Relaxed structures: P63/mmc Ti2AlC(0001) on Pnma Sb2S3(100)

16 cells of Ti2AlC(0001) on 3 of Sb2S3(100), with [5-720] along [010]; the film is strained by +4.8% and −4.5% in the plane and +0.2% along its normal. The learned potential PET-MAD placed the film on the substrate, for up to three pairs of terminations. DFT then relaxed up to 6 Å on each side of the interface, with the rest of the substrate held and the rest of the film rigid, and the same atoms of each slab alone.

The interface (32 Al, 32 C, 72 S, 48 Sb and 64 Ti atoms), relaxed in r2SCAN+rVV10:
248
Lattice="-11.5166 0 0 -3.8389 -11.2201 0 0 0 50.4" pbc="T T F"
S -14.405 -9.139 7.641
S -10.566 -9.139 7.641
S -6.727 -9.139 7.641
Sb -12.484 -10.792 8.33
Sb -8.645 -10.792 8.33
Sb -4.806 -10.792 8.33
S -12.484 -6.275 8.382
S -8.645 -6.275 8.382
S -4.806 -6.275 8.382
S -10.561 -1.448 9.457
S -6.722 -1.448 9.457
S -2.883 -1.448 9.457
Sb -10.565 -7.391 9.569
Sb -6.726 -7.391 9.569
Sb -2.887 -7.391 9.569
Sb -12.48 -3.622 10.318
Sb -8.642 -3.622 10.318
Sb -4.803 -3.622 10.318
S -12.481 -9.914 10.601
S -8.642 -9.914 10.601
S -4.803 -9.914 10.601
S -10.562 -4.971 11.352
S -6.724 -4.971 11.352
S -2.885 -4.971 11.352
Sb -10.568 -0.419 11.693
Sb -6.729 -0.419 11.693
Sb -2.89 -0.419 11.693
S -8.643 -2.197 12.369
S -4.805 -2.197 12.369
S -0.966 -2.197 12.369
S -10.557 -7.751 13.371
S -6.718 -7.751 13.371
S -2.879 -7.751 13.371
Sb -12.476 -5.997 14.024
Sb -8.637 -5.997 14.024
Sb -4.799 -5.997 14.024
S -12.476 -10.539 14.295
S -8.637 -10.539 14.295
S -4.799 -10.539 14.295
S -10.557 -4.241 15.144
S -6.718 -4.241 15.144
S -2.879 -4.241 15.144
Sb -14.396 -9.272 15.389
Sb -10.557 -9.272 15.389
Sb -6.718 -9.272 15.389
Sb -8.637 -1.948 16.044
Sb -4.799 -1.948 16.044
Sb -0.96 -1.948 16.044
S -12.476 -6.979 16.289
S -8.637 -6.979 16.289
S -4.799 -6.979 16.289
S -10.557 -0.681 17.138
S -6.718 -0.681 17.138
S -2.879 -0.681 17.138
Sb -10.557 -5.224 17.41
Sb -6.718 -5.224 17.41
Sb -2.879 -5.224 17.41
S -12.476 -3.47 18.062
S -8.637 -3.47 18.062
S -4.799 -3.47 18.062
S -14.396 -9.08 19.093
S -10.557 -9.08 19.093
S -6.718 -9.08 19.093
Sb -12.476 -10.834 19.745
Sb -8.637 -10.834 19.745
Sb -4.799 -10.834 19.745
S -12.476 -6.291 20.017
S -8.637 -6.291 20.017
S -4.799 -6.291 20.017
S -10.557 -1.369 20.866
S -6.718 -1.369 20.866
S -2.879 -1.369 20.866
Sb -10.557 -7.558 21.11
Sb -6.718 -7.558 21.11
Sb -2.879 -7.558 21.11
Sb -12.476 -3.662 21.766
Sb -8.637 -3.662 21.766
Sb -4.799 -3.662 21.766
S -12.476 -9.851 22.011
S -8.637 -9.851 22.011
S -4.799 -9.851 22.011
S -10.557 -4.929 22.859
S -6.718 -4.929 22.859
S -2.879 -4.929 22.859
Sb -10.557 -0.387 23.131
Sb -6.718 -0.387 23.131
Sb -2.879 -0.387 23.131
S -8.637 -2.14 23.784
S -4.799 -2.14 23.784
S -0.96 -2.14 23.784
S -3.192 -8.274 24.546
S -10.967 -8.07 24.683
S -7.257 -7.857 24.725
Sb -5.759 -5.979 25.23
Sb -12.947 -6.857 25.523
S -8.882 -10.682 25.826
S -12.495 -10.898 26.091
S -5.336 -10.813 26.083
Sb -9.633 -5.143 26.494
S -3.46 -4.135 26.568
S -10.316 -2.824 26.65
Sb -10.69 -9.321 26.756
Sb -7.029 -9.215 26.815
Sb -14.275 -9.108 26.845
S -7.234 -4.744 26.835
Sb -1.965 -2.039 27.082
S -4.849 -7.356 27.261
Sb -4.779 -2.225 27.295
Sb -8.345 -1.78 27.797
Sb -2.152 -5.787 29.234
Sb -10.771 -5.207 29.31
Sb -5.298 -6.62 29.485
S -7.367 -10.723 29.709
S -12.88 -9.255 29.726
S -8.641 -7.679 29.74
S -1.518 -1.957 29.747
S -10.008 -1.104 29.666
S -6.763 -0.298 29.684
S -7.816 -3.592 29.784
S -4.615 -2.79 29.788
Ti -8.181 -1.598 31.347
Ti -5.077 -0.867 31.32
Ti -14.103 -10.653 31.388
Ti -11.138 -9.982 31.406
Ti -6.064 -3.708 31.442
Ti -2.896 -3.006 31.421
Ti -11.319 -2.264 31.381
Ti -2.031 -0.206 31.398
Ti -7.973 -9.271 31.459
Ti -4.872 -8.55 31.504
Ti -13.223 -7.844 31.51
Ti -10.1 -7.138 31.519
Ti -7.136 -6.534 31.479
Ti -9.182 -4.393 31.535
Ti -3.775 -5.79 31.563
Ti -12.274 -5.12 31.592
C -12.432 -11.143 32.541
C -9.328 -10.444 32.542
C -6.431 -2.046 32.535
C -11.696 -0.633 32.516
C -6.208 -9.749 32.594
C -14.603 -9.024 32.58
C -11.491 -8.328 32.61
C -5.263 -6.951 32.628
C -7.418 -4.856 32.646
C -4.281 -4.15 32.629
C -12.664 -3.428 32.619
C -9.553 -2.731 32.581
C -3.319 -1.344 32.554
C -8.393 -7.648 32.722
C -10.527 -5.529 32.728
C -13.63 -6.224 32.753
Ti -7.576 -10.92 33.728
Ti -4.434 -10.226 33.699
Ti -4.688 -2.469 33.727
Ti -1.547 -1.762 33.74
Ti -9.949 -1.072 33.714
Ti -6.845 -0.395 33.697
Ti -12.846 -9.509 33.757
Ti -9.752 -8.827 33.757
Ti -6.621 -8.112 33.779
Ti -3.493 -7.41 33.804
Ti -11.88 -6.707 33.829
Ti -8.777 -5.98 33.826
Ti -5.665 -5.292 33.76
Ti -2.527 -4.544 33.81
Ti -10.922 -3.846 33.785
Ti -7.799 -3.164 33.753
Al -14.239 -10.585 36.017
Al -11.12 -9.884 36.017
Al -8.001 -9.183 36.017
Al -4.882 -8.482 36.017
Al -13.279 -7.78 36.017
Al -10.16 -7.079 36.017
Al -7.041 -6.378 36.017
Al -3.922 -5.677 36.017
Al -12.319 -4.976 36.017
Al -9.2 -4.274 36.017
Al -6.081 -3.573 36.017
Al -2.962 -2.872 36.017
Al -11.36 -2.17 36.017
Al -8.241 -1.469 36.017
Al -5.121 -0.768 36.017
Al -2.002 -0.067 36.017
Ti -7.588 -10.852 38.271
Ti -4.469 -10.151 38.271
Ti -12.867 -9.449 38.271
Ti -9.748 -8.748 38.271
Ti -6.629 -8.047 38.271
Ti -3.509 -7.346 38.271
Ti -11.907 -6.644 38.271
Ti -8.788 -5.943 38.271
Ti -5.669 -5.242 38.271
Ti -2.55 -4.541 38.271
Ti -10.947 -3.839 38.271
Ti -7.828 -3.138 38.271
Ti -4.709 -2.437 38.271
Ti -1.59 -1.736 38.271
Ti -9.988 -1.034 38.271
Ti -6.868 -0.333 38.271
C -12.466 -11.098 39.42
C -9.347 -10.396 39.42
C -6.227 -9.695 39.42
C -3.108 -8.994 39.42
C -11.506 -8.293 39.42
C -8.387 -7.591 39.42
C -5.268 -6.89 39.42
C -2.149 -6.189 39.42
C -10.546 -5.487 39.42
C -7.427 -4.786 39.42
C -4.308 -4.085 39.42
C -1.189 -3.384 39.42
C -9.586 -2.682 39.42
C -6.467 -1.981 39.42
C -3.348 -1.28 39.42
C -0.229 -0.579 39.42
Ti -14.22 -10.646 40.575
Ti -11.101 -9.945 40.575
Ti -7.982 -9.244 40.575
Ti -4.863 -8.543 40.575
Ti -13.26 -7.841 40.575
Ti -10.141 -7.14 40.575
Ti -7.022 -6.439 40.575
Ti -3.903 -5.737 40.575
Ti -12.3 -5.036 40.575
Ti -9.181 -4.335 40.575
Ti -6.062 -3.634 40.575
Ti -2.943 -2.932 40.575
Ti -11.341 -2.231 40.575
Ti -8.222 -1.53 40.575
Ti -5.103 -0.829 40.575
Ti -1.983 -0.127 40.575
Al -7.569 -10.924 42.812
Al -4.45 -10.222 42.812
Al -12.847 -9.521 42.812
Al -9.728 -8.82 42.812
Al -6.609 -8.119 42.812
Al -3.49 -7.417 42.812
Al -11.888 -6.716 42.812
Al -8.769 -6.015 42.812
Al -5.649 -5.314 42.812
Al -2.53 -4.612 42.812
Al -10.928 -3.911 42.812
Al -7.809 -3.21 42.812
Al -4.69 -2.509 42.812
Al -1.571 -1.807 42.812
Al -9.968 -1.106 42.812
Al -6.849 -0.405 42.812

The strained slab of P63/mmc Ti2AlC(0001) alone (32 Al, 32 C and 64 Ti atoms), relaxed in r2SCAN+rVV10:
128
Lattice="-11.5166 0 0 -3.8389 -11.2201 0 0 0 25.6" pbc="T T F"
Ti -14.237 -10.748 7.128
Ti -11.118 -10.046 7.128
Ti -7.999 -9.345 7.128
Ti -4.88 -8.644 7.128
Ti -13.277 -7.943 7.128
Ti -10.158 -7.241 7.128
Ti -7.039 -6.54 7.128
Ti -3.92 -5.839 7.128
Ti -12.318 -5.138 7.128
Ti -9.198 -4.436 7.128
Ti -6.08 -3.735 7.128
Ti -2.961 -3.034 7.128
Ti -11.358 -2.333 7.128
Ti -8.239 -1.632 7.128
Ti -5.12 -0.93 7.128
Ti -2.001 -0.229 7.128
C -12.482 -11.194 8.245
C -9.363 -10.493 8.245
C -6.244 -9.792 8.245
C -3.125 -9.091 8.245
C -11.523 -8.389 8.245
C -8.404 -7.688 8.245
C -5.284 -6.987 8.245
C -2.165 -6.286 8.245
C -10.563 -5.584 8.245
C -7.444 -4.883 8.245
C -4.325 -4.182 8.245
C -1.206 -3.481 8.245
C -9.603 -2.779 8.245
C -6.484 -2.078 8.245
C -3.365 -1.377 8.245
C -0.246 -0.676 8.245
Ti -7.606 -10.947 9.421
Ti -4.487 -10.246 9.421
Ti -12.884 -9.545 9.421
Ti -9.765 -8.844 9.421
Ti -6.646 -8.143 9.421
Ti -3.527 -7.441 9.421
Ti -11.925 -6.74 9.421
Ti -8.806 -6.039 9.421
Ti -5.687 -5.337 9.421
Ti -2.568 -4.636 9.421
Ti -10.965 -3.935 9.421
Ti -7.846 -3.234 9.421
Ti -4.727 -2.532 9.421
Ti -1.608 -1.831 9.421
Ti -10.005 -1.13 9.421
Ti -6.886 -0.429 9.421
Al -14.274 -10.638 11.681
Al -11.155 -9.936 11.681
Al -8.036 -9.235 11.681
Al -4.917 -8.534 11.681
Al -13.314 -7.833 11.681
Al -10.195 -7.131 11.681
Al -7.076 -6.43 11.681
Al -3.957 -5.729 11.681
Al -12.354 -5.028 11.681
Al -9.235 -4.326 11.681
Al -6.116 -3.625 11.681
Al -2.997 -2.924 11.681
Al -11.395 -2.223 11.681
Al -8.275 -1.521 11.681
Al -5.156 -0.82 11.681
Al -2.037 -0.119 11.681
Ti -7.623 -10.904 13.935
Ti -4.504 -10.203 13.935
Ti -12.902 -9.502 13.935
Ti -9.783 -8.8 13.935
Ti -6.664 -8.099 13.935
Ti -3.544 -7.398 13.935
Ti -11.942 -6.697 13.935
Ti -8.823 -5.995 13.935
Ti -5.704 -5.294 13.935
Ti -2.585 -4.593 13.935
Ti -10.982 -3.892 13.935
Ti -7.863 -3.19 13.935
Ti -4.744 -2.489 13.935
Ti -1.625 -1.788 13.935
Ti -10.023 -1.086 13.935
Ti -6.903 -0.385 13.935
C -12.501 -11.15 15.084
C -9.382 -10.448 15.084
C -6.262 -9.747 15.084
C -3.143 -9.046 15.084
C -11.541 -8.345 15.084
C -8.422 -7.643 15.084
C -5.303 -6.942 15.084
C -2.184 -6.241 15.084
C -10.581 -5.54 15.084
C -7.462 -4.838 15.084
C -4.343 -4.137 15.084
C -1.224 -3.436 15.084
C -9.621 -2.735 15.084
C -6.502 -2.033 15.084
C -3.383 -1.332 15.084
C -0.264 -0.631 15.084
Ti -14.255 -10.698 16.239
Ti -11.136 -9.997 16.239
Ti -8.017 -9.296 16.239
Ti -4.897 -8.595 16.239
Ti -13.295 -7.893 16.239
Ti -10.176 -7.192 16.239
Ti -7.057 -6.491 16.239
Ti -3.938 -5.79 16.239
Ti -12.335 -5.088 16.239
Ti -9.216 -4.387 16.239
Ti -6.097 -3.686 16.239
Ti -2.978 -2.985 16.239
Ti -11.376 -2.283 16.239
Ti -8.257 -1.582 16.239
Ti -5.138 -0.881 16.239
Ti -2.018 -0.179 16.239
Al -7.604 -10.976 18.475
Al -4.485 -10.274 18.475
Al -12.882 -9.573 18.475
Al -9.763 -8.872 18.475
Al -6.644 -8.171 18.475
Al -3.525 -7.47 18.475
Al -11.922 -6.768 18.475
Al -8.803 -6.067 18.475
Al -5.684 -5.366 18.475
Al -2.565 -4.665 18.475
Al -10.963 -3.963 18.475
Al -7.844 -3.262 18.475
Al -4.725 -2.561 18.475
Al -1.606 -1.859 18.475
Al -10.003 -1.158 18.475
Al -6.884 -0.457 18.475
